Relaxed structures from a DFT study of W on Sc's site at the coherent twin boundary on (111) in Al3Sc (Pm-3m); a mirror twin

They can include metastable forms, forms that only their symmetry keeps from distorting, and reference structures, such as a clean host or a free molecule. Many lattices were held, and may come from another functional. Learned potentials proposed many of the starting structures, and made any amorphous part.

A periodic cell with the fault and a point defect at one site (126 Al, 41 Sc and 1 W atoms), relaxed in r2SCAN:
168
Lattice="8.668 -5.0045 0 0 10.0089 0 0 0 32.944" pbc="T T T"
Sc 5.779 -3.336 1.249
Al 1.443 -0.832 1.25
Al 4.336 -0.832 1.25
Al 7.222 -0.833 1.247
Al 0.001 1.665 1.25
Al 5.778 1.665 1.25
Al 1.447 4.171 1.25
Al 4.331 4.171 1.25
Al 7.225 4.171 1.247
Sc 0 6.673 1.249
Al 2.889 6.671 1.247
Sc 2.889 1.668 1.263
Al 7.22 -2.499 3.608
Sc 0.009 0.005 3.626
Al 2.889 0.007 3.627
Sc 5.77 0.005 3.626
Al 8.663 0.001 3.608
Al 1.45 2.499 3.627
Al 4.328 2.499 3.627
Al 7.227 2.506 3.608
Sc 2.889 4.994 3.626
Al 5.783 5.006 3.608
Al 1.446 7.502 3.608
Al 4.333 7.502 3.608
Al 7.242 -4.167 5.97
Al 5.767 -1.654 5.97
Sc 8.642 -1.653 5.971
Al 1.471 0.849 6.007
Al 4.308 0.849 6.007
Al 7.205 0.837 5.97
Al 2.889 3.306 6.007
Sc 5.804 3.351 5.971
Al 1.451 5.821 5.97
Al 4.328 5.821 5.97
Sc 2.889 8.311 5.971
Al 0.012 8.355 5.97
Sc 5.779 -3.336 8.291
Al 1.412 -0.757 8.291
Al 4.366 -0.757 8.291
Al 7.12 -0.774 8.291
Al 0.051 1.602 8.291
Al 5.728 1.602 8.291
W 2.889 1.668 8.291
Al 1.528 4.16 8.291
Al 4.251 4.16 8.291
Al 7.327 4.23 8.291
Al 2.889 6.553 8.291
Sc 0 6.673 8.291
Al 7.242 -4.167 10.612
Al 5.767 -1.654 10.612
Sc 8.642 -1.653 10.611
Al 1.471 0.849 10.575
Al 4.308 0.849 10.575
Al 7.205 0.837 10.612
Al 2.889 3.306 10.575
Sc 5.804 3.351 10.611
Al 1.451 5.821 10.612
Al 4.328 5.821 10.612
Sc 2.889 8.311 10.611
Al 0.012 8.355 10.612
Al 7.22 -2.499 12.973
Sc 0.009 0.005 12.956
Al 2.889 0.007 12.954
Sc 5.77 0.005 12.956
Al 8.663 0.001 12.973
Al 1.45 2.499 12.954
Al 4.328 2.499 12.954
Al 7.227 2.506 12.973
Sc 2.889 4.994 12.956
Al 5.783 5.006 12.973
Al 1.446 7.502 12.973
Al 4.333 7.502 12.973
Sc 5.779 -3.336 15.333
Al 1.443 -0.832 15.332
Al 4.336 -0.832 15.332
Al 7.222 -0.833 15.334
Al 0.001 1.665 15.332
Sc 2.889 1.668 15.318
Al 5.778 1.665 15.332
Al 1.447 4.171 15.332
Al 4.331 4.171 15.332
Al 7.225 4.171 15.334
Sc 0 6.673 15.333
Al 2.889 6.671 15.334
Al 7.225 -4.171 17.696
Sc 2.889 -1.668 17.695
Al 5.779 -1.667 17.696
Al 1.443 0.833 17.692
Al 4.336 0.833 17.692
Al 7.222 0.833 17.696
Sc 0 3.336 17.695
Al 2.889 3.338 17.692
Sc 5.778 3.336 17.695
Al 1.446 5.838 17.696
Al 4.333 5.838 17.696
Al 0 8.342 17.696
Al 4.331 -2.501 20.06
Al 7.225 -2.5 20.06
Sc 0 0 20.067
Al 2.889 -0.002 20.058
Sc 5.778 0 20.067
Al 1.443 2.503 20.058
Al 4.335 2.503 20.058
Al 7.221 2.504 20.06
Al -0.001 5.002 20.06
Sc 2.889 5.004 20.067
Al 5.779 5.002 20.06
Al 1.447 7.508 20.06
Sc 5.779 -3.336 22.432
Al 1.446 -0.835 22.415
Al 4.332 -0.835 22.415
Al 7.225 -0.835 22.415
Al 0 1.67 22.415
Sc 2.889 1.668 22.432
Al 5.779 1.67 22.415
Al 1.443 4.169 22.415
Al 4.335 4.169 22.415
Al 7.222 4.17 22.415
Sc 0 6.673 22.432
Al 2.889 6.674 22.415
Al 7.297 -4.213 24.763
Sc 2.889 -1.668 24.763
Al 5.779 -1.583 24.763
Al 1.37 0.791 24.763
Al 4.409 0.791 24.763
Al 7.15 0.791 24.763
Sc 0 3.336 24.763
Sc 5.778 3.336 24.763
Al 2.889 3.423 24.763
Al 1.518 5.796 24.763
Al 4.26 5.796 24.763
Al 0 8.426 24.763
Sc 5.779 -3.336 27.094
Al 1.446 -0.835 27.111
Al 4.332 -0.835 27.111
Al 7.225 -0.835 27.111
Al 0 1.67 27.111
Sc 2.889 1.668 27.094
Al 5.779 1.67 27.111
Al 1.443 4.169 27.111
Al 4.335 4.169 27.111
Al 7.222 4.17 27.111
Sc 0 6.673 27.094
Al 2.889 6.674 27.111
Al 4.331 -2.501 29.466
Al 7.225 -2.5 29.466
Sc 0 0 29.458
Al 2.889 -0.002 29.467
Sc 5.778 0 29.458
Al 1.443 2.503 29.467
Al 4.335 2.503 29.467
Al 7.221 2.504 29.466
Al -0.001 5.002 29.466
Sc 2.889 5.004 29.458
Al 5.779 5.002 29.466
Al 1.447 7.508 29.466
Al 7.225 -4.171 31.83
Sc 2.889 -1.668 31.831
Al 5.779 -1.667 31.83
Al 1.443 0.833 31.833
Al 4.336 0.833 31.833
Al 7.222 0.833 31.83
Sc 0 3.336 31.831
Al 2.889 3.338 31.833
Sc 5.778 3.336 31.831
Al 1.446 5.838 31.83
Al 4.333 5.838 31.83
Al 0 8.342 31.83

A periodic cell with the fault and a point defect at one site (126 Al, 41 Sc and 1 W atoms), relaxed in r2SCAN:
168
Lattice="8.668 -5.0045 0 0 10.0089 0 0 0 32.944" pbc="T T T"
Al 1.445 -0.831 1.248
Al 4.337 -0.836 1.248
Al 7.221 -0.836 1.248
Al 0.003 1.667 1.248
Al 1.444 4.174 1.248
Al 2.886 6.671 1.248
Sc 2.893 1.67 1.251
Al 5.779 1.676 1.255
Sc 8.664 1.67 1.251
Al 4.341 4.167 1.255
Al 7.217 4.167 1.255
Sc 5.779 6.668 1.251
Al 7.214 -2.511 3.616
Sc 0.008 0.005 3.607
Al 2.892 0.012 3.616
Sc 5.779 -0.009 3.607
Al 8.665 0.012 3.616
Al 1.456 2.498 3.616
Al 4.351 2.512 3.625
Al 7.206 2.512 3.625
Sc 2.881 5.009 3.607
Al 5.779 4.985 3.625
Al 1.433 7.503 3.616
Al 4.343 7.498 3.616
Al 5.779 -1.661 5.945
Al 1.438 0.83 5.945
Al 4.36 0.883 5.944
Al 7.197 0.883 5.944
Al 2.945 3.335 5.944
W 5.779 3.336 5.857
Al 8.612 3.335 5.944
Al 1.451 5.835 5.945
Al 4.363 5.791 5.944
Al 7.194 5.791 5.944
Sc 2.889 -1.668 5.978
Sc 0 3.336 5.978
Al 5.779 1.693 8.232
Al 4.356 4.158 8.232
Al 7.202 4.158 8.232
Al 8.638 -3.455 8.265
Sc 5.779 -3.294 8.286
Al 4.422 -0.749 8.265
Al 7.135 -0.749 8.265
Sc 2.853 1.647 8.286
Al 1.563 4.204 8.265
Al 2.919 6.554 8.265
Sc 0.037 6.652 8.286
Al 1.327 9.208 8.265
Sc 2.889 -1.668 10.575
Al 5.779 -1.652 10.629
Al 1.43 0.826 10.629
Al 4.325 0.842 10.629
Al 7.232 0.842 10.629
Sc 0 3.336 10.575
Al 2.892 3.325 10.629
Sc 5.779 3.336 10.641
Al 8.665 3.325 10.629
Al 1.459 5.83 10.629
Al 4.345 5.842 10.629
Al 7.212 5.842 10.629
Al 4.334 -2.5 12.972
Al 7.224 -2.5 12.972
Al 2.888 -0.001 12.972
Sc 5.779 0.007 12.972
Al 1.443 2.502 12.972
Al 4.33 2.5 12.989
Al 7.227 2.5 12.989
Al 0.002 5.003 12.972
Sc 2.895 5.001 12.972
Al 5.779 5.009 12.989
Sc 8.662 5.001 12.972
Al 1.447 7.506 12.972
Sc 5.779 -3.334 15.346
Al 8.667 -3.338 15.338
Al 4.335 -0.832 15.338
Al 7.222 -0.832 15.338
Sc 2.887 1.667 15.346
Al 5.779 1.668 15.342
Al 1.447 4.171 15.338
Al 4.334 4.17 15.342
Al 7.223 4.17 15.342
Sc 0.002 6.671 15.346
Al 2.89 6.671 15.338
Al 1.442 9.175 15.338
Al 7.223 -4.171 17.704
Sc 2.889 -1.668 17.697
Al 5.779 -1.666 17.703
Al 1.443 0.833 17.703
Al 4.334 0.835 17.704
Al 7.223 0.835 17.704
Sc 0 3.336 17.697
Al 2.89 3.336 17.704
Sc 5.779 3.336 17.704
Al 1.446 5.838 17.703
Al 4.334 5.838 17.704
Al -0.001 8.341 17.704
Al 4.333 -2.501 20.065
Al 7.224 -2.501 20.065
Sc 0 0 20.073
Al 2.889 -0.001 20.065
Sc 5.779 0 20.073
Al 1.443 2.502 20.065
Al 4.335 2.503 20.066
Al 7.223 2.503 20.066
Al 0 5.003 20.065
Sc 2.889 5.004 20.073
Al 5.779 5.004 20.066
Al 1.446 7.507 20.065
Sc 5.779 -3.336 22.437
Al 1.446 -0.835 22.42
Al 4.332 -0.835 22.42
Al 7.225 -0.835 22.42
Al 0 1.67 22.42
Sc 2.889 1.668 22.437
Al 5.779 1.669 22.421
Al 1.443 4.169 22.42
Al 4.335 4.17 22.421
Al 7.223 4.17 22.421
Sc 0.001 6.672 22.437
Al 2.89 6.674 22.42
Al 7.297 -4.213 24.766
Sc 2.889 -1.668 24.766
Al 5.779 -1.583 24.766
Al 1.371 0.791 24.766
Al 4.408 0.792 24.766
Al 7.15 0.792 24.766
Sc 0 3.336 24.766
Sc 5.779 3.336 24.768
Al 2.889 3.421 24.766
Al 1.519 5.796 24.766
Al 4.26 5.796 24.766
Al 0 8.426 24.766
Sc 5.779 -3.336 27.096
Al 1.446 -0.835 27.113
Al 4.333 -0.835 27.113
Al 7.224 -0.835 27.113
Al 0 1.669 27.113
Sc 2.889 1.668 27.096
Al 5.779 1.67 27.114
Al 1.444 4.17 27.113
Al 4.336 4.169 27.114
Al 7.222 4.169 27.114
Sc 0 6.673 27.096
Al 2.889 6.674 27.113
Al 4.333 -2.502 29.467
Al 7.224 -2.502 29.467
Sc 0 0 29.46
Al 2.889 -0.001 29.467
Sc 5.779 0 29.46
Al 1.444 2.503 29.467
Al 4.334 2.502 29.469
Al 7.224 2.502 29.469
Al 0 5.003 29.467
Sc 2.89 5.004 29.46
Al 5.779 5.005 29.469
Al 1.446 7.507 29.467
Al 7.222 -4.17 31.83
Sc 2.889 -1.668 31.836
Al 5.779 -1.667 31.829
Al 1.444 0.834 31.829
Al 4.333 0.835 31.83
Al 7.224 0.835 31.83
Sc 0 3.336 31.836
Al 2.89 3.335 31.83
Sc 5.779 3.336 31.84
Al 1.445 5.838 31.829
Al 4.335 5.839 31.83
Al -0.001 8.339 31.83

A periodic cell with the fault and a point defect at one site (126 Al, 41 Sc and 1 W atoms), relaxed in r2SCAN:
168
Lattice="8.668 -5.0045 0 0 10.0089 0 0 0 32.944" pbc="T T T"
Sc 5.763 -3.327 1.246
Sc 2.905 1.677 1.246
Sc 0 6.654 1.246
Al 1.42 -0.82 1.299
Al 4.321 -0.835 1.259
Al 7.231 -0.845 1.259
Al 0 1.64 1.299
Al 5.784 1.68 1.259
Al 1.437 4.16 1.259
Al 4.347 4.169 1.259
Al 7.248 4.185 1.299
Al 2.884 6.684 1.259
Al 4.333 -2.502 3.595
Al 7.247 -2.54 3.595
W 0 0 3.628
Al 2.845 -0.001 3.595
Sc 5.779 0 3.601
Al 1.421 2.464 3.595
Al 4.335 2.503 3.595
Al 7.245 2.541 3.595
Al 0 5.004 3.595
Sc 2.889 5.004 3.601
Al 5.823 5.003 3.595
Al 1.423 7.546 3.595
Al 7.235 -4.177 5.894
Al 5.781 -1.679 5.924
Al 1.433 0.827 5.894
Al 4.323 0.837 5.924
Al 7.231 0.842 5.924
Al 2.887 3.326 5.924
Al 1.437 5.846 5.924
Al 4.345 5.841 5.924
Al 0 8.354 5.894
Sc 2.904 -1.677 5.952
Sc 5.764 3.328 5.952
Sc 0 3.354 5.952
Sc 5.786 -3.34 8.263
Al 1.368 -0.79 8.26
Al 4.412 -0.793 8.271
Al 7.149 -0.787 8.271
Al 0 1.58 8.26
Al 5.775 1.58 8.271
Sc 2.882 1.664 8.263
Al 1.519 4.218 8.271
Al 4.256 4.211 8.271
Al 7.3 4.215 8.26
Al 2.893 6.585 8.271
Sc 0 6.681 8.263
Al 7.218 -4.167 10.615
Sc 2.889 -1.668 10.597
Al 5.779 -1.673 10.616
Al 1.45 0.837 10.615
Al 4.33 0.836 10.616
Al 7.227 0.837 10.616
Sc 0 3.336 10.597
Al 2.889 3.332 10.616
Sc 5.779 3.337 10.597
Al 1.441 5.841 10.616
Al 4.338 5.84 10.616
Al 0 8.334 10.615
Al 4.335 -2.503 12.973
Al 7.222 -2.503 12.972
Sc 0 0 12.958
Al 2.889 0.001 12.972
Sc 5.779 0 12.961
Al 1.446 2.501 12.972
Al 4.333 2.502 12.973
Al 7.225 2.502 12.972
Al 0 5.006 12.973
Sc 2.889 5.004 12.961
Al 5.779 5.006 12.972
Al 1.443 7.507 12.972
Sc 5.778 -3.336 15.339
Al 1.443 -0.833 15.335
Al 4.335 -0.834 15.335
Al 7.223 -0.833 15.335
Al 0 1.666 15.335
Sc 2.89 1.668 15.339
Al 5.778 1.667 15.335
Al 1.445 4.171 15.335
Al 4.333 4.171 15.335
Al 7.225 4.171 15.335
Sc 0 6.672 15.339
Al 2.89 6.672 15.335
Al 7.225 -4.171 17.701
Sc 2.889 -1.668 17.698
Al 5.779 -1.667 17.701
Al 1.443 0.833 17.701
Al 4.335 0.833 17.701
Al 7.222 0.833 17.701
Sc 0 3.336 17.698
Al 2.889 3.338 17.701
Sc 5.779 3.336 17.698
Al 1.446 5.838 17.701
Al 4.333 5.838 17.701
Al 0 8.343 17.701
Al 4.332 -2.501 20.066
Al 7.225 -2.501 20.066
Sc 0 0 20.075
Al 2.89 -0.002 20.066
Sc 5.779 0 20.075
Al 1.443 2.504 20.066
Al 4.336 2.503 20.066
Al 7.221 2.503 20.066
Al 0 5.003 20.066
Sc 2.889 5.004 20.075
Al 5.778 5.002 20.066
Al 1.447 7.508 20.066
Sc 5.779 -3.336 22.439
Al 1.447 -0.835 22.423
Al 4.332 -0.835 22.422
Al 7.225 -0.835 22.422
Al 0 1.671 22.423
Sc 2.889 1.668 22.439
Al 5.779 1.67 22.422
Al 1.443 4.169 22.422
Al 4.336 4.169 22.422
Al 7.221 4.169 22.423
Sc 0 6.673 22.439
Al 2.889 6.675 22.422
Al 7.296 -4.213 24.773
Sc 2.889 -1.668 24.772
Al 5.778 -1.584 24.772
Al 1.372 0.792 24.773
Al 4.408 0.792 24.772
Al 7.15 0.791 24.772
Sc 0 3.336 24.772
Sc 5.779 3.337 24.772
Al 2.89 3.421 24.772
Al 1.518 5.796 24.772
Al 4.26 5.797 24.772
Al 0 8.425 24.773
Sc 5.778 -3.336 27.104
Al 1.448 -0.836 27.125
Al 4.332 -0.835 27.121
Al 7.225 -0.835 27.121
Al 0 1.672 27.125
Sc 2.89 1.668 27.104
Al 5.779 1.67 27.121
Al 1.443 4.169 27.121
Al 4.336 4.169 27.121
Al 7.22 4.169 27.125
Sc 0 6.672 27.104
Al 2.889 6.675 27.121
Al 4.331 -2.501 29.475
Al 7.226 -2.5 29.477
Sc 0 0 29.485
Al 2.89 -0.003 29.477
Sc 5.779 0 29.472
Al 1.442 2.504 29.477
Al 4.337 2.504 29.475
Al 7.22 2.504 29.477
Al 0 5.001 29.475
Sc 2.889 5.004 29.472
Al 5.778 5.001 29.477
Al 1.448 7.508 29.477
Sc 2.88 -1.663 31.849
Al 5.775 -1.667 31.838
Al 4.337 0.836 31.838
Al 7.224 0.83 31.838
Sc 0 3.325 31.849
Al 2.893 3.338 31.838
Sc 5.788 3.342 31.849
Al 1.444 5.835 31.838
Al 4.331 5.841 31.838
Al 7.23 -4.174 31.853
Al 1.438 0.83 31.853
Al 0 8.349 31.853

A periodic cell with the fault and a point defect at one site (126 Al, 41 Sc and 1 W atoms), relaxed in r2SCAN:
168
Lattice="8.668 -5.0045 0 0 10.0089 0 0 0 32.944" pbc="T T T"
Sc 5.779 -3.336 1.233
Al 1.466 -0.794 1.236
Al 4.313 -0.794 1.236
Al 7.222 -0.833 1.236
Al 0.046 1.667 1.236
W 2.889 1.668 1.232
Al 5.733 1.667 1.236
Al 1.469 4.132 1.236
Al 4.31 4.132 1.236
Al 7.225 4.171 1.236
Sc 0 6.673 1.233
Al 2.889 6.671 1.236
Al 2.889 0.028 3.539
Al 1.469 2.488 3.539
Al 4.31 2.488 3.539
Al 4.327 -2.492 3.572
Al 7.236 -2.501 3.572
Sc 5.795 -0.009 3.591
Al 7.211 2.503 3.572
Al 0.005 4.993 3.572
Sc 2.889 5.023 3.591
Al 5.773 4.993 3.572
Sc 8.652 4.995 3.591
Al 1.452 7.517 3.572
Sc 2.889 -1.659 5.939
Al 5.781 -1.669 5.93
Al 1.452 0.838 5.913
Al 4.326 0.838 5.913
Al 7.226 0.832 5.93
Sc 0.008 3.332 5.939
Al 2.889 3.328 5.913
Sc 5.771 3.332 5.939
Al 8.665 3.335 5.93
Al 1.445 5.842 5.93
Al 4.334 5.842 5.93
Al 7.221 5.837 5.93
Sc 5.779 -3.336 8.27
Al 1.373 -0.792 8.274
Al 4.406 -0.792 8.274
Al 7.15 -0.792 8.275
Al 0.001 1.585 8.274
Al 5.778 1.585 8.274
Sc 2.889 1.668 8.257
Al 1.517 4.212 8.274
Al 4.261 4.212 8.274
Al 7.297 4.213 8.275
Al 2.889 6.588 8.275
Sc 0 6.673 8.27
Al 7.222 -4.169 10.62
Sc 2.889 -1.668 10.606
Al 5.778 -1.669 10.62
Al 1.447 0.835 10.621
Al 4.332 0.835 10.621
Al 7.224 0.835 10.62
Sc 0 3.336 10.606
Al 2.889 3.334 10.621
Sc 5.778 3.336 10.606
Al 1.443 5.839 10.62
Al 4.335 5.839 10.62
Al 0.001 8.339 10.62
Al 4.335 -2.503 12.978
Al 7.223 -2.503 12.978
Sc 0 0 12.969
Al 2.889 0.003 12.976
Sc 5.778 0 12.969
Al 1.447 2.501 12.976
Al 4.332 2.501 12.976
Al 7.224 2.502 12.978
Al 0 5.005 12.978
Sc 2.889 5.004 12.969
Al 5.779 5.005 12.978
Al 1.444 7.506 12.978
Sc 5.779 -3.336 15.343
Al 1.444 -0.833 15.342
Al 4.335 -0.833 15.342
Al 7.223 -0.834 15.341
Al 0 1.667 15.342
Sc 2.889 1.668 15.344
Al 5.779 1.667 15.342
Al 1.446 4.171 15.342
Al 4.333 4.171 15.342
Al 7.224 4.171 15.341
Sc 0 6.673 15.343
Al 2.889 6.672 15.341
Al 7.224 -4.171 17.707
Sc 2.889 -1.668 17.704
Al 5.779 -1.667 17.707
Al 1.444 0.833 17.706
Al 4.335 0.833 17.706
Al 7.222 0.833 17.707
Sc 0 3.336 17.704
Al 2.889 3.338 17.706
Sc 5.779 3.336 17.704
Al 1.446 5.838 17.707
Al 4.333 5.838 17.707
Al 0 8.342 17.707
Al 4.332 -2.502 20.072
Al 7.225 -2.501 20.072
Sc 0.001 0 20.08
Al 2.889 -0.002 20.071
Sc 5.778 0 20.08
Al 1.443 2.503 20.071
Al 4.336 2.503 20.071
Al 7.222 2.504 20.072
Al 0 5.003 20.072
Sc 2.889 5.004 20.08
Al 5.779 5.003 20.072
Al 1.447 7.507 20.072
Sc 5.779 -3.336 22.447
Al 1.447 -0.835 22.427
Al 4.331 -0.835 22.427
Al 7.224 -0.834 22.427
Al 0 1.671 22.427
Sc 2.889 1.668 22.44
Al 5.778 1.671 22.427
Al 1.443 4.169 22.427
Al 4.336 4.169 22.427
Al 7.223 4.17 22.427
Sc 0 6.673 22.447
Al 2.889 6.673 22.427
Al 7.299 -4.212 24.776
Sc 8.666 -1.667 24.776
Al 5.777 -1.581 24.776
Al 1.376 0.794 24.779
Al 4.403 0.794 24.779
Al 7.147 0.792 24.776
Sc 5.78 3.337 24.776
Al 2.889 3.416 24.779
Al 1.519 5.794 24.776
Al 4.26 5.794 24.776
Sc 2.889 8.339 24.776
Al 0.002 8.427 24.776
Sc 5.779 -3.336 27.11
Al 1.446 -0.833 27.124
Al 4.333 -0.833 27.124
Al 7.224 -0.834 27.123
Al 0.001 1.669 27.124
Sc 2.889 1.668 27.129
Al 5.777 1.669 27.124
Al 1.445 4.169 27.124
Al 4.334 4.169 27.124
Al 7.223 4.17 27.123
Sc 0 6.673 27.11
Al 2.889 6.673 27.123
Al 7.224 -2.499 29.477
Sc 0.008 0.004 29.476
Al 2.889 0.007 29.493
Sc 5.771 0.004 29.476
Al 8.665 -0.002 29.477
Al 1.45 2.499 29.493
Al 4.328 2.499 29.493
Al 7.223 2.506 29.477
Sc 2.889 4.996 29.476
Al 5.782 5.002 29.477
Al 1.448 7.505 29.477
Al 4.331 7.505 29.477
Al 7.238 -4.174 31.843
Al 5.774 -1.653 31.843
Sc 8.654 -1.66 31.835
Al 7.208 0.831 31.843
Sc 5.793 3.345 31.835
Al 1.455 5.827 31.843
Al 4.323 5.827 31.843
Sc 2.889 8.324 31.835
Al 0.005 8.356 31.843
Al 1.467 0.847 31.874
Al 4.312 0.847 31.874
Al 2.889 3.311 31.874
